Relaxed structures: P63/mmc Mg(0001) on R-3c Fe2O3(01-12)

10 cells of Mg(0001) on 3 of Fe2O3(01-12), with [1-100] along [01-1-1]; the film is strained by −0.8% and −4.7% in the plane and +1.3% along its normal. The learned potential PET-MAD placed the film on the substrate, for up to three pairs of terminations. DFT then relaxed up to 6 Å on each side of the interface, with the rest of the substrate held and the rest of the film rigid, and the same atoms of each slab alone.

The interface (Fe72Mg50O108), relaxed in r2SCAN+rVV10:
230
Lattice="0 5.3997 0 -14.9776 0 0 0 0 48" pbc="T T F"
O -13.226 1.476 7.37
O -8.234 1.476 7.37
O -3.241 1.476 7.37
O -14.23 4.176 7.37
O -9.237 4.176 7.37
O -4.245 4.176 7.37
Fe -14.807 0.567 7.79
Fe -9.814 0.567 7.79
Fe -4.822 0.567 7.79
Fe -12.65 3.267 7.791
Fe -7.658 3.267 7.791
Fe -2.665 3.267 7.791
O -10.95 2.062 8.337
O -5.958 2.062 8.337
O -0.965 2.062 8.337
O -11.514 4.761 8.336
O -6.522 4.761 8.336
O -1.529 4.761 8.336
Fe -12.437 0.875 9.143
Fe -7.444 0.875 9.143
Fe -2.452 0.875 9.143
Fe -10.027 3.574 9.142
Fe -5.035 3.574 9.142
Fe -0.042 3.574 9.142
O -14.191 0.126 9.581
O -9.198 0.126 9.581
O -4.205 0.126 9.581
O -13.265 2.824 9.581
O -8.273 2.824 9.581
O -3.28 2.824 9.581
O -11.71 1.038 10.927
O -6.717 1.038 10.927
O -1.725 1.038 10.927
O -10.755 3.739 10.926
O -5.762 3.739 10.926
O -0.77 3.739 10.926
Fe -14.974 0.26 11.3
Fe -9.982 0.26 11.3
Fe -4.989 0.26 11.3
Fe -12.484 2.961 11.301
Fe -7.491 2.961 11.301
Fe -2.499 2.961 11.301
O -14.015 1.763 12.025
O -9.023 1.763 12.025
O -4.03 1.763 12.025
O -13.443 4.463 12.025
O -8.451 4.463 12.025
O -3.458 4.463 12.025
Fe -12.481 0.539 12.797
Fe -7.489 0.539 12.797
Fe -2.496 0.539 12.797
Fe -9.985 3.239 12.797
Fe -4.992 3.239 12.797
Fe 0 3.239 12.797
O -11.714 2.472 13.148
O -6.722 2.472 13.148
O -1.729 2.472 13.148
O -10.752 5.172 13.148
O -5.76 5.172 13.148
O -0.767 5.172 13.148
O -13.248 0.662 14.557
O -8.256 0.662 14.557
O -3.263 0.662 14.557
O -14.211 3.362 14.557
O -9.218 3.362 14.557
O -4.225 3.362 14.557
Fe -12.481 2.595 14.908
Fe -7.489 2.595 14.908
Fe -2.496 2.595 14.908
Fe -9.985 5.295 14.908
Fe -4.992 5.295 14.908
Fe 0 5.295 14.908
O -10.947 1.371 15.681
O -5.955 1.371 15.681
O -0.962 1.371 15.681
O -11.519 4.071 15.681
O -6.527 4.071 15.681
O -1.534 4.071 15.681
Fe -12.481 0.147 16.454
Fe -7.489 0.147 16.454
Fe -2.496 0.147 16.454
Fe -9.985 2.847 16.454
Fe -4.992 2.847 16.454
Fe 0 2.847 16.454
O -13.248 2.08 16.804
O -8.256 2.08 16.804
O -3.263 2.08 16.804
O -14.211 4.78 16.804
O -9.218 4.78 16.804
O -4.225 4.78 16.804
O -11.714 0.27 18.213
O -6.722 0.27 18.213
O -1.729 0.27 18.213
O -10.752 2.97 18.213
O -5.76 2.97 18.213
O -0.767 2.97 18.213
Fe -12.481 2.203 18.564
Fe -7.489 2.203 18.564
Fe -2.496 2.203 18.564
Fe -9.985 4.903 18.564
Fe -4.992 4.903 18.564
Fe 0 4.903 18.564
O -14.015 0.98 19.337
O -9.023 0.98 19.337
O -4.03 0.98 19.337
O -13.443 3.679 19.337
O -8.451 3.679 19.337
O -3.458 3.679 19.337
Fe -9.985 2.455 20.11
Fe -4.992 2.455 20.11
Fe 0 2.455 20.11
Fe -12.481 5.155 20.11
Fe -7.489 5.155 20.11
Fe -2.496 5.155 20.11
O -11.714 1.689 20.46
O -6.722 1.689 20.46
O -1.729 1.689 20.46
O -10.752 4.389 20.46
O -5.76 4.389 20.46
O -0.767 4.389 20.46
O -14.211 2.578 21.87
O -9.218 2.578 21.87
O -4.225 2.578 21.87
O -13.248 5.278 21.87
O -8.256 5.278 21.87
O -3.263 5.278 21.87
Fe -12.481 1.812 22.221
Fe -7.489 1.812 22.221
Fe -2.496 1.812 22.221
Fe -9.985 4.511 22.221
Fe -4.992 4.511 22.221
Fe 0 4.511 22.221
O -10.953 0.576 23.012
O -5.952 0.601 23.004
O -0.967 0.584 22.994
O -11.512 3.282 22.991
O -6.529 3.301 23.005
O -1.527 3.273 23.018
Fe -9.942 2.037 23.741
Fe -2.537 4.74 23.741
Fe -0.002 2.047 23.764
Fe -5.029 2.117 23.789
Fe -12.48 4.745 23.757
Fe -7.452 4.819 23.787
O -13.268 1.254 24.119
O -3.299 1.308 24.098
O -14.19 3.954 24.122
O -9.18 4.004 24.091
O -8.264 1.28 24.195
O -4.212 3.974 24.195
O -10.803 2.282 25.492
O -1.677 4.981 25.494
O -5.727 2.187 25.573
O -0.791 2.193 25.613
O -11.685 4.893 25.601
O -6.747 4.886 25.566
Fe -2.581 1.393 25.805
Fe -9.894 4.096 25.797
Fe -12.446 1.3 25.853
Fe -0.038 4.001 25.857
Fe -7.459 1.351 26.073
Fe -5.021 4.052 26.071
O -3.953 0.141 26.759
O -8.521 2.852 26.751
O -13.951 5.289 26.837
O -9.274 0.116 26.936
O -13.491 2.578 26.86
O -3.183 2.796 26.977
Fe -10.282 1.723 27.29
Fe -12.498 4.119 27.333
Fe -2.197 4.421 27.293
Fe -14.952 1.417 27.363
Fe -5.137 1.518 27.404
Fe -7.314 4.21 27.392
O -6.813 0.617 27.947
O -5.658 3.314 27.962
O -10.929 3.442 28.145
O -1.536 0.714 28.17
Mg -2.578 2.246 28.832
O -1.097 3.51 28.811
Mg -9.805 4.923 28.788
O -11.226 0.851 28.883
Mg -12.829 0.108 29.801
Mg -14.502 2.785 29.804
Mg -0.994 5.2 29.844
Mg -7.014 0.344 29.878
Mg -11.356 2.546 29.873
Mg -5.346 3.035 29.886
Mg -4.056 0.249 30.278
Mg -8.3 2.987 30.304
Mg -12.916 1.877 32.515
Mg -0.948 1.863 32.512
Mg -14.383 4.573 32.501
Mg -11.371 4.57 32.511
Mg -9.91 1.898 32.622
Mg -6.85 1.901 32.616
Mg -5.478 4.599 32.622
Mg -2.412 4.592 32.609
Mg -3.894 1.971 32.651
Mg -8.427 4.678 32.684
Mg -12.894 0.176 35.211
Mg -9.899 0.176 35.211
Mg -6.903 0.176 35.211
Mg -3.908 0.176 35.211
Mg -0.912 0.176 35.211
Mg -14.392 2.876 35.211
Mg -11.396 2.876 35.211
Mg -8.401 2.876 35.211
Mg -5.405 2.876 35.211
Mg -2.41 2.876 35.211
Mg -12.893 1.926 37.836
Mg -9.897 1.926 37.836
Mg -6.902 1.926 37.836
Mg -3.906 1.926 37.836
Mg -0.911 1.926 37.836
Mg -14.391 4.626 37.836
Mg -11.395 4.626 37.836
Mg -8.4 4.626 37.836
Mg -5.404 4.626 37.836
Mg -2.409 4.626 37.836
Mg -12.892 0.178 40.484
Mg -9.897 0.178 40.484
Mg -6.901 0.178 40.484
Mg -3.906 0.178 40.484
Mg -0.91 0.178 40.484
Mg -14.39 2.878 40.484
Mg -11.395 2.878 40.484
Mg -8.399 2.878 40.484
Mg -5.404 2.878 40.484
Mg -2.408 2.878 40.484

The strained slab of P63/mmc Mg(0001) alone (Mg50), relaxed in r2SCAN+rVV10:
50
Lattice="0 5.3997 0 -14.9776 0 0 0 0 24" pbc="T T F"
Mg -12.579 0.572 6.731
Mg -9.585 0.572 6.738
Mg -6.585 0.571 6.733
Mg -3.591 0.572 6.734
Mg -0.597 0.573 6.734
Mg -14.077 3.273 6.733
Mg -11.081 3.272 6.734
Mg -8.086 3.273 6.732
Mg -5.087 3.272 6.734
Mg -2.098 3.274 6.731
Mg -12.578 2.305 9.379
Mg -9.582 2.306 9.382
Mg -6.586 2.305 9.379
Mg -3.591 2.307 9.381
Mg -0.596 2.306 9.381
Mg -14.075 5.005 9.38
Mg -11.08 5.005 9.38
Mg -8.084 5.005 9.382
Mg -5.088 5.006 9.381
Mg -2.093 5.006 9.379
Mg -12.577 0.571 11.996
Mg -9.582 0.571 11.996
Mg -6.586 0.571 11.996
Mg -3.591 0.571 11.996
Mg -0.595 0.571 11.996
Mg -14.075 3.271 11.996
Mg -11.08 3.271 11.996
Mg -8.084 3.271 11.996
Mg -5.089 3.271 11.996
Mg -2.093 3.271 11.996
Mg -12.576 2.321 14.621
Mg -9.581 2.321 14.621
Mg -6.585 2.321 14.621
Mg -3.59 2.321 14.621
Mg -0.594 2.321 14.621
Mg -14.074 5.02 14.621
Mg -11.078 5.02 14.621
Mg -8.083 5.02 14.621
Mg -5.087 5.02 14.621
Mg -2.092 5.02 14.621
Mg -12.576 0.573 17.269
Mg -9.58 0.573 17.269
Mg -6.585 0.573 17.269
Mg -3.589 0.573 17.269
Mg -0.594 0.573 17.269
Mg -14.073 3.272 17.269
Mg -11.078 3.272 17.269
Mg -8.082 3.272 17.269
Mg -5.087 3.272 17.269
Mg -2.091 3.272 17.269
